Relaxed structures from a DFT study of gaseous MoCl6; name: molybdenum hexachloride

They can include metastable forms and fragments. An ion may have rearranged or come apart. Learned potentials proposed many of the starting structures.

The neutral form of MoCl6 (6 Cl and 1 Mo atoms, singlet), relaxed in ωB97X-D3(BJ):
7
pbc="F F F"
Mo 0 0 0
Cl -0.509 -1.749 1.344
Cl -1.079 1.403 1.412
Cl 1.078 -1.402 -1.412
Cl 0.509 1.748 -1.345
Cl 1.925 0.325 1.145
Cl -1.925 -0.324 -1.145

The cation of MoCl6 (6 Cl and 1 Mo atoms, charge +1, doublet), relaxed in ωB97X-D3(BJ):
7
pbc="F F F"
Mo -0.19 0.684 0.114
Cl 0.433 -3.003 0.2
Cl -0.981 2.529 0.941
Cl 0.866 -1.535 -1.051
Cl 0.705 1.504 -1.701
Cl 1.227 0.197 1.682
Cl -2.059 -0.377 -0.184

The anion of MoCl6 (6 Cl and 1 Mo atoms, charge -1, doublet), relaxed in ωB97X-D3(BJ):
7
pbc="F F F"
Mo -0.001 0.001 0
Cl -0.529 -1.788 1.362
Cl -1.126 1.406 1.449
Cl 1.132 -1.409 -1.439
Cl 0.526 1.785 -1.371
Cl 1.96 0.344 1.2
Cl -1.962 -0.34 -1.201
